Relaxed surfaces of AgInGeSe4 (I-4)

Miller indices refer to the conventional cell with roughly a = 5.8 Å, c = 10.9 Å. A slab's termination, or an adsorbate's site, needn't be the most stable one. Unless it was free, the lattice is the bulk crystal's, which may come from another functional.

A (101) slab (3 Ag, 3 Ge, 3 In and 12 Se atoms), relaxed in r2SCAN+rVV10 with the first 9 atoms held:
21
Lattice="5.7741 0 0 -2.887 6.1659 0 0 0 29.1426" pbc="T T F"
Ag 2.887 3.462 11.738
Se 1.161 1.531 12.302
In 0 5.869 13.014
Se -1.485 3.929 13.939
Ge 0 2.111 14.29
Se 4.613 0.14 14.926
Se 1.485 2.842 15.991
Ag 2.887 0.759 16.841
Se -1.726 4.993 17.404
Se 1.379 4.299 7.335
Se 1.34 0.312 8.44
In 2.553 2.517 8.717
Ge 0.003 4.881 9.156
Se -1.004 2.826 9.911
Se 1.474 5.593 10.872
In -0.013 3.161 18.166
Se 4.26 1.208 18.995
Ge 2.945 5.623 19.457
Se 1.81 3.552 20.01
Ag 0.027 4.905 21.052
Se 1.012 0.214 21.402

A (100) slab (4 Ag, 4 Ge, 4 In and 16 Se atoms), relaxed in r2SCAN+rVV10:
28
Lattice="5.7741 0 0 0 10.8965 0 0 0 26.5127" pbc="T T F"
Se 1.323 6.448 6.981
Se 4.31 9.66 7.488
In 0.146 7.854 8.598
Ag 2.768 6.036 8.982
Ge 3.283 10.51 9.304
Se 4.307 1.567 10.033
Se 1.232 4.066 10.303
Se 1.575 9.464 10.375
Se 4.428 6.997 10.647
Ag 5.684 0.083 11.788
Ge 0.018 5.438 11.788
In 2.829 2.769 11.876
Se 1.524 6.864 12.974
Se 4.031 9.467 13.206
Se 4.63 4.018 13.307
Se 1.363 1.416 13.539
In 0.058 8.217 14.637
Ag 2.977 5.532 14.725
Ge 2.869 10.886 14.725
Se 4.233 1.548 15.865
Se 1.312 4.015 16.137
Se 1.655 9.514 16.21
Se 4.354 7.016 16.479
Ge 5.378 5.062 17.208
Ag 0.119 0.587 17.53
In 2.741 2.406 17.915
Se 4.351 4.211 19.025
Se 1.565 1 19.532

A (114) slab (5 Ag, 5 Ge, 5 In and 20 Se atoms), relaxed in r2SCAN+rVV10 with the first 12 atoms held:
35
Lattice="8.1658 0 0 4.0829 9.8165 0 0 0 25.5684" pbc="T T F"
Se 8.394 8.688 11.543
Ge 4.083 6.048 11.57
Ag 8.166 6.048 11.57
Se 3.854 8.405 11.732
Se 1.871 2.041 12.509
In 6.124 9.258 12.703
Se 6.295 1.66 12.763
Ag 4.083 2.651 13.836
Ge 8.166 2.651 13.836
Se 4.312 5.292 13.809
Se 7.937 5.009 13.998
Se 10.037 8.461 14.775
Se 8.02 4.237 7.489
Se 6.818 8.198 8.01
Se 10.311 8.531 8.182
In 8.986 6.317 8.667
Se 8.398 2.55 9.087
Ag 4.608 8.558 9.209
Ge 8.349 9.446 9.245
Se 3.96 1.932 9.259
Se 5.929 5.415 10.249
In 6.154 2.784 10.338
Se 2.224 4.956 10.596
In 10.191 5.862 14.881
Se 6.384 8.073 15.049
Ag 4.116 8.892 16.004
Se 8.165 1.86 16.113
Ge 8.22 9.072 16.247
Se 3.635 1.623 16.269
In 5.811 2.914 16.432
Se 2.613 4.855 17.219
Ge 4.269 6.615 17.542
Se 6.158 5.103 17.725
Ag 8.632 6.13 17.776
Se 8.232 8.538 18.455

A (121) slab (5 Ag, 5 Ge, 5 In and 20 Se atoms), relaxed in r2SCAN+rVV10 with the first 12 atoms held:
35
Lattice="6.8083 0 0 0.5371 10.6182 0 0 0 26.5809" pbc="T T F"
Ge 2.448 6.156 11.843
Se 4.725 6.827 11.811
Se 3.342 0.372 12.225
Se 2.481 3.887 12.54
In 1.493 9.957 12.471
Ag 6.808 3.14 13.099
Se 1.157 7.505 13.308
Se 6.637 0.795 14.324
Ge 4.36 0.124 14.356
Se 5.791 4.958 14.738
In 3.404 3.925 14.984
Se 4.93 8.473 15.053
Se 5.919 1.381 7.079
Se 4.832 6.418 7.608
In 4.002 0.197 8.3
Se 3.559 8.363 8.313
Ag 3.04 4.692 8.466
Se 2.441 2.22 8.999
Ge 0.17 1.56 9.18
Se 1.375 6.321 9.703
In 5.772 5.393 9.934
Se 0.638 9.92 9.96
Ag 4.782 9.171 10.584
Se 5.643 2.881 10.651
Se 2.967 1.458 15.726
Ag 2.449 7.747 15.741
Se 2.268 5.353 16.804
Ge 6.784 4.595 16.919
Se 1.47 9.654 17.296
In 6.018 8.427 17.482
Ag 4.737 1.323 17.674
Se 0.17 2.468 17.745
Se 5.724 6.063 18.423
Ge 2.749 8.3 18.825
Se 4.611 9.856 19.132
